Relaxed structures: Bi(0001) on Al2O3(100) (β-gallia structure)

The metal film is strained to fit the substrate, and the learned potential PET-MAD placed it. DFT then relaxed the substrate's upper half and the film's two nearest planes, with the rest of the film rigid.

The strained film alone (54 Bi atoms), relaxed in r2SCAN+rVV10:
54
Lattice="2.9048 11.2227 0 -11.6193 5.6114 0 0 0 34.4218" pbc="T T F"
Bi -1.086 8.543 18.434
Bi -0.721 4.176 18.496
Bi -4.647 6.031 18.51
Bi -8.5 7.944 18.469
Bi -4.956 10.44 18.518
Bi 2.497 11.055 18.467
Bi -8.797 12.244 18.488
Bi -1.388 12.927 18.515
Bi -5.261 14.756 18.483
Bi 1.41 8.754 20.119
Bi -1.791 1.898 20.19
Bi -5.706 3.766 20.219
Bi -9.541 5.647 20.161
Bi -2.128 6.275 20.166
Bi -6.025 8.142 20.182
Bi -9.873 10 20.218
Bi -2.44 10.62 20.18
Bi -6.343 12.517 20.22
Bi -3.164 4.024 22.954
Bi -7.037 5.894 22.954
Bi 0.386 6.518 22.954
Bi -10.91 7.765 22.954
Bi -3.487 8.388 22.954
Bi -7.36 10.259 22.954
Bi 0.063 10.882 22.954
Bi -3.81 12.752 22.954
Bi -7.683 14.623 22.954
Bi -0.69 4.232 24.566
Bi -4.563 6.102 24.566
Bi -8.436 7.972 24.566
Bi -1.013 8.596 24.566
Bi -4.886 10.466 24.566
Bi 2.538 11.09 24.566
Bi -8.759 12.337 24.566
Bi -1.335 12.96 24.566
Bi -5.208 14.831 24.566
Bi -1.766 1.945 26.965
Bi -5.639 3.816 26.965
Bi -9.512 5.686 26.965
Bi -2.088 6.31 26.965
Bi -5.961 8.18 26.965
Bi 1.462 8.804 26.965
Bi -9.835 10.051 26.965
Bi -2.411 10.674 26.965
Bi -6.284 12.545 26.965
Bi -3.164 4.024 28.578
Bi -7.037 5.894 28.578
Bi 0.386 6.518 28.578
Bi -10.91 7.765 28.578
Bi -3.487 8.388 28.578
Bi -7.36 10.259 28.578
Bi 0.063 10.882 28.578
Bi -3.81 12.752 28.578
Bi -7.683 14.623 28.578

The substrate's slab alone (72 Al and 108 O atoms), relaxed in r2SCAN+rVV10:
180
Lattice="2.9048 11.2227 0 -11.6193 5.6114 0 0 0 34.4218" pbc="T T F"
O 0 0.238 5.529
O -2.905 2.686 5.5
O 0 2.686 5.5
O -8.714 5.85 5.529
O -5.81 5.85 5.529
O -2.905 5.85 5.529
O 0 5.85 5.529
O -8.714 8.297 5.5
O -5.81 8.297 5.5
O -2.905 8.297 5.5
O 0 8.297 5.5
O -8.714 11.461 5.529
O -5.81 11.461 5.529
O -2.905 11.461 5.529
O 0 11.461 5.529
O -8.714 13.909 5.5
O -5.81 13.909 5.5
O -2.905 13.909 5.5
Al -1.452 1.467 5.748
Al -10.167 7.078 5.748
Al -7.262 7.078 5.748
Al -4.357 7.078 5.748
Al -1.452 7.078 5.748
Al 1.452 7.078 5.748
Al -7.262 12.69 5.748
Al -4.357 12.69 5.748
Al -1.452 12.69 5.748
Al -8.715 4.261 6.349
Al -5.81 4.261 6.349
Al -2.905 4.261 6.349
Al 0 4.261 6.349
Al -8.715 9.873 6.349
Al -5.81 9.873 6.349
Al -2.905 9.873 6.349
Al 0 9.873 6.349
Al -8.715 15.484 6.349
O -7.262 4.24 7.364
O -4.357 4.24 7.364
O -1.453 4.24 7.364
O -10.167 9.852 7.364
O -7.262 9.852 7.364
O -4.357 9.852 7.364
O -1.453 9.852 7.364
O 1.452 9.852 7.364
O -7.262 15.463 7.364
O -1.453 1.496 7.562
O -10.167 7.108 7.562
O -7.262 7.108 7.562
O -4.357 7.108 7.562
O -1.453 7.108 7.562
O 1.452 7.108 7.562
O -7.262 12.719 7.562
O -4.357 12.719 7.562
O -1.453 12.719 7.562
Al -2.905 1.459 8.522
Al 0 1.459 8.522
Al -8.715 7.07 8.522
Al -5.81 7.07 8.522
Al -2.905 7.07 8.522
Al 0 7.07 8.522
Al -8.715 12.681 8.522
Al -5.81 12.681 8.522
Al -2.905 12.681 8.522
Al -7.262 4.338 9.262
Al -4.357 4.338 9.262
Al -1.452 4.338 9.262
O -8.714 5.516 9.298
O -5.81 5.516 9.298
O -2.905 5.516 9.298
O 0 5.516 9.298
Al -10.167 9.95 9.262
Al -7.262 9.95 9.262
Al -4.357 9.95 9.262
Al -1.452 9.95 9.262
Al 1.452 9.95 9.262
O -8.714 11.127 9.298
O -5.81 11.127 9.298
O -2.905 11.127 9.298
O 0 11.127 9.298
Al -7.262 15.561 9.262
O -8.714 16.738 9.298
O -5.81 2.982 9.437
O -2.905 2.982 9.437
O 0 2.982 9.437
O -8.714 8.594 9.437
O -5.81 8.594 9.437
O -2.905 8.594 9.437
O 0 8.594 9.437
O -8.714 14.205 9.437
O -5.81 14.205 9.437
O -7.262 4.164 11.191
O -4.357 4.164 11.191
O -1.453 4.164 11.191
O -10.167 9.776 11.191
O -7.262 9.776 11.191
O -4.357 9.776 11.191
O -1.453 9.776 11.191
O 1.452 9.776 11.191
O -7.262 15.387 11.191
O -1.453 1.654 11.304
O -10.167 7.266 11.304
O -7.262 7.266 11.304
O -4.358 7.266 11.304
O -1.453 7.266 11.304
O 1.452 7.266 11.304
O -7.262 12.877 11.304
O -4.358 12.877 11.304
O -1.453 12.877 11.304
Al -5.81 2.824 11.384
Al -2.905 2.824 11.384
Al -0.001 2.824 11.384
Al -8.715 8.435 11.384
Al -5.81 8.435 11.384
Al -2.905 8.435 11.384
Al -0.001 8.435 11.384
Al -8.715 14.047 11.384
Al -5.81 14.047 11.384
Al -10.166 5.706 12.082
Al -7.262 5.706 12.082
Al -4.357 5.706 12.082
Al -1.452 5.706 12.082
Al 1.453 5.706 12.082
Al -7.262 11.318 12.082
Al -4.357 11.318 12.082
Al -1.452 11.318 12.082
Al 1.453 11.318 12.082
O 0 0.058 13.048
O -8.714 5.669 13.048
O -5.809 5.669 13.048
O -2.904 5.669 13.048
O 0 5.669 13.048
O -8.714 11.28 13.048
O -5.809 11.28 13.048
O -2.904 11.28 13.048
O 0 11.28 13.048
O -5.81 2.916 13.268
O -2.905 2.916 13.268
O 0 2.916 13.268
O -8.715 8.527 13.268
O -5.81 8.527 13.268
O -2.905 8.527 13.268
O -0.001 8.527 13.268
O -8.715 14.138 13.268
O -5.81 14.138 13.268
Al -4.358 2.897 14.28
Al -1.453 2.897 14.28
Al -10.168 8.509 14.28
Al -7.263 8.509 14.28
Al -4.358 8.509 14.28
Al -1.453 8.509 14.28
Al 1.452 8.509 14.28
Al -7.263 14.12 14.28
Al -4.358 14.12 14.28
Al 0 0.082 14.864
Al -8.715 5.693 14.864
Al -5.81 5.693 14.864
Al -2.905 5.693 14.864
Al 0 5.693 14.864
Al -8.715 11.304 14.864
Al -5.81 11.304 14.864
Al -2.905 11.304 14.864
Al 0 11.304 14.864
O -1.453 1.308 15.093
O -7.262 4.475 15.118
O -4.357 4.475 15.118
O -1.452 4.475 15.118
O -10.167 6.919 15.093
O -7.262 6.919 15.093
O -4.357 6.919 15.093
O -1.453 6.919 15.093
O 1.452 6.919 15.093
O -10.167 10.086 15.118
O -7.262 10.086 15.118
O -4.357 10.086 15.118
O -1.452 10.086 15.118
O 1.452 10.086 15.118
O -7.262 12.531 15.093
O -4.357 12.531 15.093
O -1.453 12.531 15.093
O -7.262 15.697 15.118

The strained film alone (54 Bi atoms), relaxed in r2SCAN+rVV10:
54
Lattice="2.9048 11.2227 0 -11.6193 5.6114 0 0 0 34.4218" pbc="T T F"
Bi -0.734 4.163 16.916
Bi -4.607 6.034 16.916
Bi -8.48 7.904 16.916
Bi -1.057 8.527 16.916
Bi -4.93 10.398 16.916
Bi 2.494 11.021 16.916
Bi -8.803 12.268 16.916
Bi -1.379 12.892 16.916
Bi -5.252 14.762 16.916
Bi -1.798 1.886 18.608
Bi -5.671 3.757 18.608
Bi -9.544 5.627 18.608
Bi -2.121 6.251 18.608
Bi -5.994 8.121 18.608
Bi 1.43 8.745 18.608
Bi -9.867 9.991 18.608
Bi -2.443 10.615 18.608
Bi -6.317 12.485 18.608
Bi -3.139 3.997 21.364
Bi -7.012 5.867 21.364
Bi 0.412 6.491 21.364
Bi -10.885 7.738 21.364
Bi -3.461 8.361 21.364
Bi -7.334 10.232 21.364
Bi 0.089 10.855 21.364
Bi -3.784 12.725 21.364
Bi -7.657 14.596 21.364
Bi -0.664 4.205 22.977
Bi -4.537 6.075 22.977
Bi -8.41 7.945 22.977
Bi -0.987 8.569 22.977
Bi -4.86 10.439 22.977
Bi 2.564 11.063 22.977
Bi -8.733 12.31 22.977
Bi -1.31 12.933 22.977
Bi -5.183 14.804 22.977
Bi -1.74 1.919 25.375
Bi -5.613 3.789 25.375
Bi -9.486 5.659 25.375
Bi -2.063 6.283 25.375
Bi -5.936 8.153 25.375
Bi 1.488 8.777 25.375
Bi -9.809 10.024 25.375
Bi -2.385 10.647 25.375
Bi -6.259 12.518 25.375
Bi -3.139 3.997 26.988
Bi -7.012 5.867 26.988
Bi 0.412 6.491 26.988
Bi -10.885 7.738 26.988
Bi -3.461 8.361 26.988
Bi -7.334 10.232 26.988
Bi 0.089 10.855 26.988
Bi -3.784 12.725 26.988
Bi -7.657 14.596 26.988
